Relaxed point defects in Sr12Al14O33 (P1)

Each is one defect in a periodic cell, named by the atoms that it adds and removes. Nearby atoms may have rearranged, and its site needn't be the most stable one. Unless it was free, the lattice is the bulk crystal's, which may come from another functional.

O in place of one Al atom (Al13O34Sr12, charge +1, atomic moments summing to 1.7 μB), loosely relaxed in r2SCAN:
59
Lattice="10.6611 -0.0173 0.003 3.5379 5.0146 8.7303 -3.5306 -5.0643 8.7589" pbc="T T T"
Al 2.785 -0.353 2.176
O 2.208 1.27 2.214
Al 8.128 0.159 2.473
O 1.681 -1.522 2.939
O 4.353 -0.532 2.962
O 9.625 -0.496 3.183
Al -0.004 -1.893 3.309
Sr 10.786 1.734 3.451
O 7.013 0.095 3.853
Al 5.323 0.041 4.31
O 4.962 1.694 4.775
O -0.303 -2.446 4.961
O 9.262 1.782 5.452
O 4.899 -0.999 5.624
Sr 8.697 -0.553 5.609
Al 4.563 2.629 6.234
Al 0.522 -2.552 6.541
O 2.234 -2.566 6.508
O 6.055 3.572 6.467
O 11.41 3.391 6.551
O 7.586 -2.499 6.651
Al 9.866 2.595 6.848
O 6.559 -3.33 7.168
O -0.202 -3.998 7.28
O -0.224 -1.204 7.442
Sr 3.47 -0.64 7.494
O 8.769 3.844 7.487
Al 7.094 4.377 7.632
Sr 3.56 -4.342 7.668
O 4.033 1.823 7.664
O 7.112 -4.393 7.833
O 10.22 1.57 8.251
O 4.722 -2.402 8.452
Al 0.023 -0.034 8.741
Sr 1.961 2.73 8.686
Sr -1.815 -2.777 8.849
O 1.695 0.097 9.276
O 6.645 3.997 9.288
Sr 5.458 1.763 9.718
O 11.122 4.385 9.766
Al 5.302 -1.889 9.995
O 9.655 -0.654 10.032
Sr 9.027 3.056 9.96
O 7.019 -1.571 10.173
O 4.348 -0.436 10.244
Al 2.762 0.192 10.699
O 3.09 1.928 10.838
Al 8.128 -0.387 10.907
O 7.583 1.252 10.907
O 4.967 -3.167 11.153
Sr 0.164 -2.012 11.837
O 2.169 -0.599 12.117
O 8.476 -1.194 12.453
Sr 3.705 -2.33 13.129
Sr 7.094 2.371 13.156
Al 8.86 -0.828 14.125
Sr 1.566 0.605 14.138
O -0.118 -1.28 14.279
O 8.464 0.842 14.328

O in place of one Al atom (Al13O34Sr12, charge -1), loosely relaxed in r2SCAN:
59
Lattice="10.6611 -0.0173 0.003 3.5379 5.0146 8.7303 -3.5306 -5.0643 8.7589" pbc="T T T"
Al 2.76 -0.355 2.157
O 2.131 1.244 2.236
Al 8.172 0.174 2.464
O 1.696 -1.56 2.929
O 4.361 -0.428 2.876
O 9.652 -0.477 3.215
Al -0.003 -1.893 3.309
Sr 10.766 1.764 3.54
O 7.002 0.087 3.785
Al 5.309 0.069 4.282
O 5.028 1.746 4.747
O -0.319 -2.47 4.943
O 4.884 -0.987 5.533
O 9.116 1.757 5.503
Sr 8.593 -0.618 5.606
Al 4.597 2.653 6.221
O 2.213 -2.517 6.446
O 11.444 3.104 6.429
O 6.098 3.595 6.438
Al 0.507 -2.533 6.522
O 7.668 -2.476 6.725
Al 9.836 2.555 6.857
O 6.735 -3.629 7.001
O -0.14 -3.974 7.329
O -0.198 -1.153 7.406
Sr 3.477 -0.617 7.366
O 8.796 3.853 7.509
Sr 3.605 -4.225 7.707
O 4.126 1.819 7.662
O 7.386 -4.587 7.908
O 10.201 1.58 8.299
O 4.49 -2.262 8.575
Sr 2.021 2.788 8.604
Al 0.046 -0.027 8.739
Sr -1.906 -2.793 8.838
O 1.733 0.133 9.26
O 6.637 3.969 9.278
Sr 5.482 1.71 9.751
O 11.194 4.383 9.754
Al 5.241 -1.843 10.028
O 9.682 -0.676 10.019
Sr 9.072 3.127 9.967
O 6.978 -1.493 10.158
O 4.387 -0.395 10.6
Al 2.738 0.235 10.742
O 3.063 1.981 10.797
Al 8.15 -0.379 10.885
O 7.67 1.285 10.879
O 5.03 -3.163 11.19
Sr 0.133 -2.047 11.854
O 2.02 -0.517 12.122
O 8.512 -1.217 12.402
Sr 3.693 -2.221 13.049
Sr 7.153 2.344 13.175
Al 8.796 -0.879 14.113
O -0.16 -1.334 14.271
Sr 1.455 0.632 14.252
O 8.192 0.678 14.367
Al 3.579 -0.672 16.393

O in place of one Al atom (Al13O34Sr12, charge -3), loosely relaxed in r2SCAN:
59
Lattice="10.6611 -0.0173 0.003 3.5379 5.0146 8.7303 -3.5306 -5.0643 8.7589" pbc="T T T"
Al 2.908 -0.349 2.199
Al 8.18 0.021 2.559
O 4.533 -0.593 2.853
O 1.841 -1.231 3.302
Al 0.148 -1.813 3.361
O 9.666 -0.469 3.409
Sr 10.885 1.673 3.362
O 7.057 0.094 3.913
Al 5.338 0.042 4.303
Sr 3.583 -2.63 4.566
O 5.054 1.756 4.591
O -0.082 -2.584 4.942
O 9.243 2.118 5.156
O 4.751 -0.905 5.603
Sr 8.696 -0.421 5.756
Al 4.705 2.565 6.136
O 6.184 3.528 6.372
O 7.561 -2.345 6.531
Al 0.577 -2.649 6.574
O 11.323 3.448 6.61
O 2.299 -2.704 6.699
Al 9.74 2.645 6.718
Al 6.24 -3.324 7.097
O -0.155 -4.073 7.348
O -0.262 -1.351 7.413
O 4.337 1.707 7.574
O 8.788 3.889 7.562
Sr 3.458 -0.59 7.708
Al 7.077 4.299 7.666
O 9.496 1.291 7.823
Sr 3.506 -4.474 7.905
O 7.064 -4.586 7.995
O 5.086 -2.599 8.207
Al 10.545 0.02 8.5
O 1.481 0.621 8.485
Sr 2.368 2.914 8.623
Sr -1.878 -2.896 8.731
O 6.647 3.878 9.327
Al 5.429 -2.051 9.831
Sr 5.41 1.531 9.778
O 9.618 -0.564 9.924
Sr 9.07 2.811 9.943
O 11.126 4.198 9.886
O 4.486 -0.655 10.026
O 7.122 -1.702 10.228
O 3.476 2.411 10.608
O -1.135 -3.757 10.898
Al 8.159 -0.432 10.923
O 5.012 -3.346 10.955
O 7.563 1.186 11.056
Sr 0.187 -1.816 11.787
O 0.983 0.433 11.959
O 2.124 -0.498 12.227
O 8.483 -1.136 12.532
Sr 3.711 -2.144 12.761
Al 8.896 -0.836 14.223
Sr 1.533 0.677 14.237
O -0.143 -1.446 14.345
O 8.728 0.872 14.615

O in place of one Al atom (Al13O34Sr12, charge -2, atomic moments summing to 0.8 μB), loosely relaxed in r2SCAN:
59
Lattice="10.6611 -0.0173 0.003 3.5379 5.0146 8.7303 -3.5306 -5.0643 8.7589" pbc="T T T"
Al 2.898 -0.373 2.172
Al 8.176 0.001 2.563
O 4.52 -0.568 2.845
O 1.823 -1.281 3.242
Al 0.128 -1.837 3.375
O 9.661 -0.485 3.417
Sr 10.879 1.656 3.356
O 7.056 0.133 3.922
Al 5.329 0.059 4.297
Sr 3.563 -2.619 4.575
O 5.052 1.791 4.566
O -0.095 -2.589 4.969
O 9.274 2.094 5.168
O 4.733 -0.874 5.602
Sr 8.709 -0.416 5.768
Al 4.702 2.596 6.123
O 6.19 3.562 6.319
O 7.559 -2.353 6.495
Al 0.578 -2.638 6.602
O 11.367 3.433 6.613
O 2.296 -2.689 6.725
Al 9.774 2.644 6.724
Al 6.223 -3.306 7.08
O -0.178 -4.068 7.351
O -0.274 -1.345 7.438
O 8.799 3.896 7.531
O 4.311 1.757 7.568
Al 7.087 4.298 7.645
Sr 3.456 -0.585 7.722
O 9.527 1.302 7.843
Sr 3.512 -4.465 7.911
O 7.069 -4.577 7.951
O 5.096 -2.571 8.21
Al 10.547 0.018 8.529
O 1.493 0.583 8.592
Sr -1.907 -2.88 8.737
Sr 2.338 2.907 8.662
O 6.642 3.861 9.298
Al 5.42 -2.053 9.849
Sr 5.369 1.519 9.824
Sr 9.031 2.819 9.921
O 11.11 4.179 9.898
O 9.633 -0.556 9.969
O 4.436 -0.69 10.113
O 7.113 -1.689 10.231
O 3.389 2.321 10.671
O -1.152 -3.779 10.886
Al 8.146 -0.423 10.933
O 5.032 -3.373 10.95
O 7.55 1.192 11.065
Sr 0.14 -1.918 11.744
O 1.153 0.439 11.857
O 2.16 -0.432 12.109
O 8.51 -1.151 12.523
Sr 3.778 -2.233 12.78
Al 8.909 -0.824 14.216
O -0.088 -1.365 14.259
Sr 1.553 0.716 14.32
O 8.718 0.884 14.599

Sr in place of one O atom (Al14O32Sr13, charge +2), loosely relaxed in r2SCAN:
59
Lattice="10.6611 -0.0173 0.003 3.5379 5.0146 8.7303 -3.5306 -5.0643 8.7589" pbc="T T T"
O 7.452 -0.567 1.14
Al 2.846 -0.339 2.226
Al 8.053 0.196 2.569
O 2.276 1.274 2.601
O 4.47 -0.548 2.864
O 1.766 -1.451 3.101
O 9.624 -0.456 3.153
Al 0.041 -1.841 3.298
Sr 10.639 1.918 3.384
O 6.995 0.147 4.023
Al 5.261 0.121 4.295
O 4.804 1.83 4.642
O -0.247 -2.434 4.932
Sr 2.417 0.7 5.191
O 9.348 1.804 5.437
O 4.329 -0.712 5.509
Sr 8.763 -0.577 5.716
Al 4.381 2.804 6.133
O 2.344 -2.741 6.439
Al 0.635 -2.544 6.476
O 11.399 3.547 6.476
O 5.92 3.613 6.525
O 7.639 -2.415 6.76
Al 9.931 2.622 6.836
Al 6.236 -3.337 7.249
O 0.266 -0.961 7.198
O -0.142 -3.935 7.294
O 3.742 1.731 7.37
O 8.698 3.78 7.472
Sr 3.379 -0.822 7.72
Sr 3.418 -4.446 7.758
O 6.867 -4.659 8.226
O 10.377 1.636 8.232
O 5.011 -2.528 8.282
Al 0.106 0 8.672
Sr 12.86 3.255 8.728
Sr -1.95 -3.101 8.898
O 6.535 4.134 9.288
O 1.624 -0.135 9.542
Sr 5.458 1.799 9.553
O 9.546 -0.713 9.756
Al 5.292 -1.938 9.914
Sr 9.052 2.997 9.908
O 4.355 -0.446 10.036
O 6.986 -1.621 10.241
Al 2.86 0.244 10.741
Al 8.129 -0.378 10.784
O 7.531 1.25 10.766
O 3.231 1.989 10.759
O 4.821 -3.114 11.139
Sr 0.324 -1.752 11.551
O 2.364 -0.475 12.237
O 8.611 -0.937 12.425
Sr 7.246 2.216 13.142
Sr 3.687 -2.307 13.255
Al 9.067 -0.755 14.148
Sr 1.606 0.796 14.178
O 8.894 0.958 14.6
Al 3.515 -0.649 16.388

Sr in place of one O atom (Al14O32Sr13, charge +4), loosely relaxed in r2SCAN:
59
Lattice="10.6611 -0.0173 0.003 3.5379 5.0146 8.7303 -3.5306 -5.0643 8.7589" pbc="T T T"
O 7.513 -0.599 1.101
Al 2.842 -0.287 2.326
Al 8.094 0.197 2.518
O 2.302 1.339 2.691
O 1.726 -1.437 3.07
O 9.649 -0.425 3.134
O 4.339 -0.649 3.201
Al 0.028 -1.818 3.334
O 7.051 0.162 3.96
Al 5.396 -0.03 4.458
O 4.82 1.616 4.857
O -0.236 -2.363 4.986
Sr 2.359 1.074 5.225
O 9.401 1.841 5.446
Sr 8.786 -0.54 5.685
O 5.111 -1.138 5.798
Al 4.558 2.7 6.264
O 2.305 -2.513 6.531
Al 0.578 -2.507 6.56
O 11.471 3.507 6.583
Al 5.888 -2.487 6.656
O 7.619 -2.482 6.701
O 6.024 3.537 6.66
Al 9.921 2.666 6.87
O -0.168 -3.95 7.291
O 3.69 1.73 7.421
O -0.083 -1.135 7.475
O 8.772 3.861 7.528
Sr 3.453 -4.353 7.823
Sr 3.404 -0.726 7.769
O 5.094 -2.459 8.25
O 10.297 1.632 8.262
Sr -1.831 -2.702 8.804
Al 10.693 0.007 8.79
Sr 12.539 2.72 8.867
O 6.656 4.205 9.394
O 1.658 0.097 9.467
Sr 5.465 1.87 9.648
Al 5.329 -1.885 9.89
O 9.59 -0.598 10.011
O 4.355 -0.428 10.036
Sr 9.009 3.057 10.008
O 7.021 -1.562 10.211
Al 2.871 0.228 10.771
Al 8.082 -0.313 10.903
O 7.485 1.305 10.856
O 3.221 1.963 10.856
O 4.852 -3.115 11.055
Sr 0.278 -1.726 11.745
Sr 7.083 -3.134 12.105
O 2.368 -0.561 12.221
O 8.432 -0.937 12.535
Sr 7.037 2.222 13.121
Sr 3.729 -2.345 13.233
O -0.108 -1.234 14.246
Al 8.904 -0.62 14.196
Sr 1.644 0.752 14.154
O 8.742 1.061 14.639
Al 3.587 -0.62 16.466

Sr in place of one O atom (Al14O32Sr13, charge +3, atomic moments summing to 0.3 μB), loosely relaxed in r2SCAN:
59
Lattice="10.6611 -0.0173 0.003 3.5379 5.0146 8.7303 -3.5306 -5.0643 8.7589" pbc="T T T"
O 7.48 -0.668 1.138
Al 2.842 -0.285 2.288
Al 8.055 0.163 2.533
O 2.29 1.353 2.548
O 1.697 -1.474 2.918
O 9.606 -0.473 3.145
O 4.344 -0.623 3.165
Al 0.032 -1.838 3.334
Sr 10.608 1.826 3.27
O 7.028 0.195 3.979
Al 5.354 0.002 4.46
O 4.807 1.653 4.88
O -0.173 -2.382 4.996
Sr 2.245 1.482 5.255
O 9.432 1.88 5.408
Sr 8.838 -0.526 5.69
O 5.133 -1.137 5.779
Al 4.62 2.746 6.295
Al 0.586 -2.511 6.61
Al 5.904 -2.478 6.62
O 7.634 -2.493 6.647
O 11.53 3.484 6.589
O 6.116 3.559 6.588
O 2.301 -2.652 6.681
Al 9.944 2.675 6.854
O -0.202 -3.958 7.301
O 3.796 1.849 7.53
O 8.821 3.882 7.52
O -0.196 -1.225 7.556
Sr 3.388 -0.689 7.666
Sr 3.505 -4.356 7.878
O 5.136 -2.45 8.223
O 10.271 1.613 8.24
Sr -1.854 -2.7 8.796
Al 10.667 -0.011 8.784
Sr 12.538 2.682 8.9
O 1.636 0.081 9.45
O 6.703 4.153 9.369
Sr 5.447 1.854 9.678
Al 5.317 -1.888 9.866
O 4.338 -0.442 10.014
Sr 8.979 2.997 10.023
O 9.572 -0.555 10.052
O 7.001 -1.558 10.244
Al 2.853 0.192 10.746
O 3.175 1.923 10.891
O 4.839 -3.159 10.999
Al 8.072 -0.333 10.971
O 7.46 1.28 10.977
Sr 0.288 -1.747 11.708
O 2.364 -0.605 12.195
O 8.48 -1.042 12.568
Sr 3.751 -2.348 13.208
Sr 6.932 2.343 13.192
Sr 1.698 0.755 14.127
Al 8.926 -0.58 14.206
O -0.071 -1.174 14.297
O 8.707 1.087 14.613
Al 3.629 -0.615 16.452

Sr in place of one O atom (Al14O32Sr13, charge -1, atomic moments summing to 0.3 μB), loosely relaxed in r2SCAN:
59
Lattice="10.6611 -0.0173 0.003 3.5379 5.0146 8.7303 -3.5306 -5.0643 8.7589" pbc="T T T"
O 7.341 -0.378 1.023
Al 2.893 -0.298 2.166
Al 8.03 0.264 2.474
O 1.669 -1.355 2.897
O 9.559 -0.535 2.935
O 4.422 -0.629 2.962
Sr 10.929 1.556 3.309
O 6.995 0.186 3.907
Al 5.281 0.066 4.338
Sr 3.706 -2.568 4.536
O 4.865 1.748 4.723
Sr 7.213 2.454 4.805
O -0.269 -2.341 4.902
O 9.531 1.772 5.36
O 4.918 -0.927 5.664
Sr 8.573 -0.647 5.721
Al 4.406 2.717 6.15
Al 0.559 -2.474 6.483
O 2.268 -2.344 6.52
O 5.902 3.624 6.541
O 7.621 -2.608 6.612
O 11.43 3.548 6.623
Al 10.012 2.527 6.851
O -0.028 -3.994 7.237
Al 6.18 -3.385 7.212
O -0.219 -1.191 7.426
O 8.729 3.668 7.418
Sr 3.537 -0.552 7.503
Sr 3.191 -4.338 7.616
O 3.803 1.934 7.562
O 4.939 -2.543 8.207
O 6.83 -4.575 8.344
O 10.477 1.573 8.272
Sr -1.869 -2.9 8.754
Al 0.07 -0.077 8.765
Sr 12.828 3.372 8.775
O 6.721 4.053 9.278
Sr 5.469 1.897 9.362
O 1.665 -0.319 9.506
Al 5.337 -2.026 9.796
Sr 9.141 2.971 9.948
O 9.597 -0.701 9.981
O 4.478 -0.456 9.995
O 7.005 -1.678 10.239
Al 2.903 0.134 10.661
Al 8.083 -0.282 10.798
O 3.256 1.875 10.755
O -1.08 -3.694 10.977
O 4.903 -3.048 11.184
Sr 0.369 -1.803 11.665
Al 3.545 3.144 11.956
O 2.767 -0.664 12.213
Sr 5.562 -0.566 12.321
O 8.146 -1.028 12.518
Sr 1.638 0.717 14.015
O -0.155 -1.169 14.076
Al 8.814 -0.7 14.122
O 8.673 0.953 14.67
Al 3.576 -0.701 16.352

Al in place of one O atom (Al15O32Sr12, charge +1), loosely relaxed in r2SCAN:
59
Lattice="10.6611 -0.0173 0.003 3.5379 5.0146 8.7303 -3.5306 -5.0643 8.7589" pbc="T T T"
O 7.311 -0.659 1.125
Al 2.791 -0.32 2.109
Al 8.051 0.132 2.483
O 1.685 -1.49 2.832
O 9.619 -0.509 2.93
O 4.306 -0.631 2.99
Al 0.019 -1.827 3.243
Sr 10.755 1.701 3.388
O 7.054 0.074 3.933
Al 5.346 -0.091 4.286
O 5.003 1.572 4.78
O -0.062 -2.332 4.921
O 9.318 1.935 5.329
O 4.981 -1.209 5.599
Sr 8.314 -0.196 6.197
O 7.488 -2.531 6.389
Al 5.764 -2.539 6.475
Al 5.224 1.893 6.511
Al 0.442 -2.45 6.619
O 2.176 -2.49 6.716
O 11.349 3.634 6.666
Al 9.846 2.712 6.779
Al 3.877 3.935 6.875
O -0.334 -3.959 7.167
O 8.658 3.92 7.339
O 6.459 1.062 7.362
O -0.36 -1.176 7.527
Sr 3.398 -0.609 7.525
Sr 3.391 -4.325 7.849
O 5.117 -2.418 8.137
O 10.113 1.596 8.143
O 3.55 4.744 8.342
Sr 8.376 -3.197 8.667
Al 10.604 0.008 8.769
Sr 12.545 2.905 8.925
O 1.662 0.204 9.182
O 6.67 4.033 9.229
Sr 5.531 1.708 9.637
Al 5.321 -1.923 9.814
O 4.263 -0.512 9.942
Sr 8.862 2.902 9.886
O 7 -1.596 10.241
O 9.672 -0.429 10.187
Al 2.742 0.142 10.59
O -1.302 -3.756 10.917
O 4.827 -3.187 10.948
O 3.095 1.84 10.925
Al 8.101 -0.395 10.988
O 7.424 1.203 11.054
Sr 0.097 -2.021 11.913
O 2.18 -0.695 11.991
O 8.467 -1.126 12.588
Sr 3.701 -2.345 13.028
Sr 6.776 2.343 13.144
Sr 1.715 0.996 13.744
Al 8.843 -0.602 14.234
O 8.435 1.09 14.521
O 2.213 -1.344 15.191
Al 3.464 -0.631 16.312

Al in place of one O atom (Al15O32Sr12, charge +3), loosely relaxed in r2SCAN:
59
Lattice="10.6611 -0.0173 0.003 3.5379 5.0146 8.7303 -3.5306 -5.0643 8.7589" pbc="T T T"
O 7.445 -0.584 1.142
Al 2.841 -0.285 2.214
Al 8.082 0.199 2.546
O 1.709 -1.476 2.892
O 4.334 -0.579 3.134
O 9.61 -0.546 3.087
Al 0.066 -1.865 3.346
Sr 10.832 1.748 3.41
O 7.042 0.14 3.971
Al 5.351 0.005 4.444
O 4.961 1.666 4.889
O -0.135 -2.371 5.011
O 9.352 1.847 5.463
O 5.117 -1.168 5.745
Sr 8.828 -0.555 5.66
Al 1.999 1.801 6.184
Al 4.547 2.751 6.196
O 7.605 -2.545 6.549
Al 0.578 -2.514 6.636
Al 5.879 -2.516 6.596
O 11.624 3.342 6.601
O 6.033 3.526 6.649
O 2.299 -2.567 6.661
Al 9.915 2.631 6.878
O -0.176 -3.989 7.293
O 3.438 1.962 7.35
O -0.183 -1.196 7.548
O 8.84 3.896 7.484
Sr 3.408 -0.653 7.591
Al 7.149 4.407 7.69
Sr 3.444 -4.3 7.897
O 5.156 -2.454 8.221
O 10.306 1.639 8.294
Sr 8.772 -2.685 8.762
Al 0.035 0.008 8.808
Sr 12.506 2.75 9.179
O 1.696 0.138 9.378
O 6.759 4.008 9.354
Sr 5.506 1.816 9.743
Al 5.365 -1.911 9.883
O 4.351 -0.469 9.964
Sr 8.977 3.017 10.047
O 9.626 -0.54 10.093
O 7.038 -1.55 10.228
Al 2.856 0.114 10.723
O -1.273 -3.731 10.879
Al 8.094 -0.333 10.962
O 7.479 1.286 10.977
O 3.226 1.838 10.96
O 4.917 -3.149 11.052
Sr 0.174 -1.977 11.817
O 2.307 -0.698 12.138
O 8.422 -1.006 12.566
Sr 3.757 -2.379 13.203
Sr 6.928 2.369 13.163
Sr 1.732 0.732 14.066
O -0.075 -1.105 14.246
Al 8.915 -0.583 14.17
O 8.607 1.048 14.653

Al in place of one O atom (Al15O32Sr12, charge +5), loosely relaxed in r2SCAN:
59
Lattice="10.6611 -0.0173 0.003 3.5379 5.0146 8.7303 -3.5306 -5.0643 8.7589" pbc="T T T"
O 7.294 -0.579 1.222
Al 2.816 -0.302 2.117
Al 7.907 0.248 2.61
O 1.582 -1.379 2.832
O 4.247 -0.602 3.121
O 9.39 -0.604 3.165
Sr 10.825 1.623 3.293
Al -0.036 -1.843 3.352
O 6.797 0.514 4.026
Al 5.157 0.023 4.469
O -0.13 -2.334 5.022
O 4.132 1.459 5.2
O 9.481 1.75 5.4
O 5.112 -1.212 5.714
Sr 8.679 -0.557 5.67
Al 2.667 2.242 6.143
Al 4.822 2.795 6.334
O 11.794 3.027 6.39
O 6.334 3.49 6.445
O 7.567 -2.65 6.492
Al 5.845 -2.579 6.581
Al 0.578 -2.455 6.641
O 2.298 -2.418 6.696
Al 10.013 2.536 6.826
O -0.089 -3.992 7.273
O 8.996 3.9 7.354
O -0.249 -1.155 7.509
Sr 3.505 -0.61 7.635
O 3.704 2.111 7.597
Sr 3.333 -4.182 8.034
O 5.153 -2.421 8.208
O 10.339 1.652 8.305
Sr 8.744 -2.704 8.703
Al 0.03 0.011 8.786
Sr 12.443 2.776 9.272
O 6.787 3.961 9.262
O 1.702 0.102 9.352
Sr 5.441 1.789 9.825
Al 5.387 -1.923 9.872
O 4.351 -0.502 10.039
O 9.617 -0.515 10.072
Sr 8.94 2.914 10.057
O 7.055 -1.592 10.248
Al 2.82 0.079 10.731
O -1.248 -3.73 10.824
O 4.944 -3.181 11.012
Al 8.1 -0.365 10.969
O 3.145 1.8 11.033
O 7.428 1.227 11.069
Sr 0.203 -1.965 11.652
O 2.278 -0.77 12.139
O 8.555 -1.094 12.535
Sr 4.094 -2.131 13.089
Sr 6.838 2.372 13.182
Sr 1.816 0.778 13.999
Al 8.908 -0.584 14.133
O -0.062 -1.22 14.4
O 8.508 0.967 14.723
Al 3.778 -0.658 16.391

Al in place of one O atom (Al15O32Sr12, charge -1), loosely relaxed in r2SCAN:
59
Lattice="10.6611 -0.0173 0.003 3.5379 5.0146 8.7303 -3.5306 -5.0643 8.7589" pbc="T T T"
Al 2.776 -0.312 2.09
Al 8.067 0.085 2.454
O 1.641 -1.449 2.852
O 4.279 -0.555 2.999
O 9.559 -0.536 3.198
Al -0.004 -1.883 3.267
Sr 10.768 1.728 3.336
O 7.013 0.188 3.891
Al 5.316 0.003 4.314
O 4.894 1.648 4.809
O -0.065 -2.408 4.944
O 9.294 1.944 5.299
O 5.04 -1.249 5.502
Sr 8.73 -0.442 5.668
O 6.288 3.562 6.239
Al 5.849 -2.522 6.427
O 7.576 -2.435 6.35
Al 4.988 2.308 6.521
Al 0.606 -2.507 6.598
O 11.339 3.596 6.56
O 2.325 -2.474 6.662
Al 9.845 2.708 6.753
O -0.132 -3.964 7.256
O -0.274 -1.225 7.455
Sr 3.599 -0.495 7.456
O 5.616 0.987 7.469
O 8.79 3.904 7.514
Sr 3.697 -4.396 7.945
O 5.185 -2.306 8.069
O 10.123 1.534 8.094
Sr 8.629 -2.837 8.623
Al 10.617 -0.047 8.709
Sr 12.336 2.698 8.853
O 1.651 0.126 9.186
O 6.713 3.972 9.257
Sr 5.454 1.722 9.682
Al 5.336 -1.945 9.769
Sr 8.849 2.893 9.89
O 4.252 -0.567 10.021
O 10.793 4.175 9.991
O 9.603 -0.557 10.05
O 6.989 -1.599 10.246
Al 2.724 0.114 10.601
O -1.327 -3.747 10.842
O 4.852 -3.263 10.842
O 3.088 1.832 10.886
Al 8.091 -0.402 10.968
O 7.445 1.199 11.024
Sr 0.079 -2.039 11.93
O 2.121 -0.702 11.987
O 8.46 -1.113 12.551
Sr 3.675 -2.38 12.946
Sr 6.866 2.347 13.141
Sr 1.755 0.728 13.992
Al 8.957 -0.63 14.228
O 8.515 1.09 14.491
Al 3.562 -0.668 16.333
Al 0.205 -0.6 16.264
O 9.587 -0.139 17.331

Al in place of one O atom (Al15O32Sr12, charge -3, atomic moments summing to 0.4 μB), relaxed in r2SCAN:
59
Lattice="10.6611 -0.0173 0.003 3.5379 5.0146 8.7303 -3.5306 -5.0643 8.7589" pbc="T T T"
O 7.341 -0.491 0.966
Al 2.833 -0.318 2.178
Al 8.035 0.196 2.397
O 1.639 -1.413 2.871
O 9.545 -0.561 2.943
O 4.374 -0.599 2.994
Sr 10.752 1.732 3.371
O 6.99 0.214 3.818
Al 5.313 0.127 4.318
Sr 3.816 -2.546 4.585
O 4.887 1.783 4.714
O -0.318 -2.321 4.928
O 9.407 1.577 5.485
O 5.078 -0.859 5.686
Sr 8.416 -0.679 5.701
Al 4.54 2.72 6.184
Al 0.547 -2.45 6.486
O 2.262 -2.295 6.512
O 6.044 3.629 6.451
O 11.439 3.436 6.559
O 7.626 -2.693 6.658
Al 9.971 2.496 6.835
O 0.054 -4.007 7.253
Al 6.199 -3.463 7.304
O -0.289 -1.214 7.435
Sr 3.597 -0.53 7.499
O 8.772 3.673 7.477
Sr 3.186 -4.352 7.573
O 3.982 1.926 7.615
Al 7.148 4.338 7.599
O 4.974 -2.555 8.244
O 10.436 1.586 8.28
O 6.847 -4.674 8.395
Al 0.011 -0.069 8.749
Sr 12.839 3.266 8.717
Sr -1.858 -2.929 8.782
O 1.656 -0.216 9.339
O 6.705 4.044 9.282
Sr 5.437 1.805 9.646
Al 5.331 -1.949 9.862
O 4.335 -0.478 9.868
Sr 9.108 2.925 9.948
O 9.546 -0.627 9.99
O 7.064 -1.768 10.124
Al 2.823 0.12 10.618
O 3.12 1.88 10.759
Al 7.988 -0.395 10.896
O -1.182 -3.737 10.999
O 4.865 -3.152 11.048
Sr 0.179 -1.816 11.759
Al 3.516 3.115 11.969
O 2.328 -0.67 12.072
O 8.548 -1.198 12.469
Al 5.787 0.022 12.611
Sr 3.808 -2.364 13.196
Sr 1.674 0.692 13.999
Al 8.862 -0.744 14.137
O -0.087 -1.146 14.254
O 8.691 0.9 14.739

Al in place of one O atom (Al15O32Sr12, charge +2, atomic moments summing to 0.3 μB), loosely relaxed in r2SCAN:
59
Lattice="10.6611 -0.0173 0.003 3.5379 5.0146 8.7303 -3.5306 -5.0643 8.7589" pbc="T T T"
O 7.297 -0.664 1.135
Al 2.791 -0.317 2.095
Al 8.043 0.13 2.486
O 1.693 -1.489 2.822
O 9.605 -0.527 2.924
O 4.302 -0.613 2.986
Al 0.032 -1.817 3.237
Sr 10.753 1.672 3.384
O 7.048 0.118 3.942
Al 5.345 -0.096 4.28
O 4.969 1.57 4.792
O -0.019 -2.299 4.921
O 9.286 1.93 5.328
O 4.997 -1.23 5.583
Sr 8.288 -0.197 6.215
O 7.499 -2.563 6.369
Al 5.775 -2.56 6.464
Al 5.28 1.944 6.457
O 5.71 3.712 6.483
Al 0.454 -2.44 6.624
O 2.187 -2.471 6.745
O 11.342 3.6 6.69
Al 9.824 2.696 6.782
O -0.338 -3.963 7.126
O 8.649 3.917 7.324
O 6.28 0.989 7.428
O -0.39 -1.198 7.542
Sr 3.45 -0.614 7.524
Sr 3.372 -4.318 7.876
O 5.137 -2.422 8.125
O 10.064 1.574 8.141
O 3.588 4.717 8.39
Sr 8.43 -3.123 8.669
Al 10.603 0.003 8.764
Sr 12.52 2.92 8.959
O 1.67 0.23 9.151
O 6.678 4.016 9.227
Sr 5.545 1.682 9.718
Al 5.336 -1.928 9.803
O 4.258 -0.528 9.946
Sr 8.867 2.899 9.911
O 9.68 -0.446 10.189
O 7.006 -1.589 10.252
Al 2.732 0.136 10.574
O -1.31 -3.757 10.896
O 4.84 -3.201 10.923
O 3.095 1.827 10.946
Al 8.118 -0.405 11.005
O 7.443 1.192 11.094
Sr 0.111 -2.047 11.853
O 2.16 -0.692 11.98
O 8.51 -1.159 12.597
Sr 3.74 -2.319 12.933
Sr 6.765 2.35 13.155
Sr 1.75 1.091 13.643
Al 8.776 -0.635 14.244
O 8.445 1.058 14.53
Al 0.378 -0.975 15.625
Al 3.477 -0.608 16.329
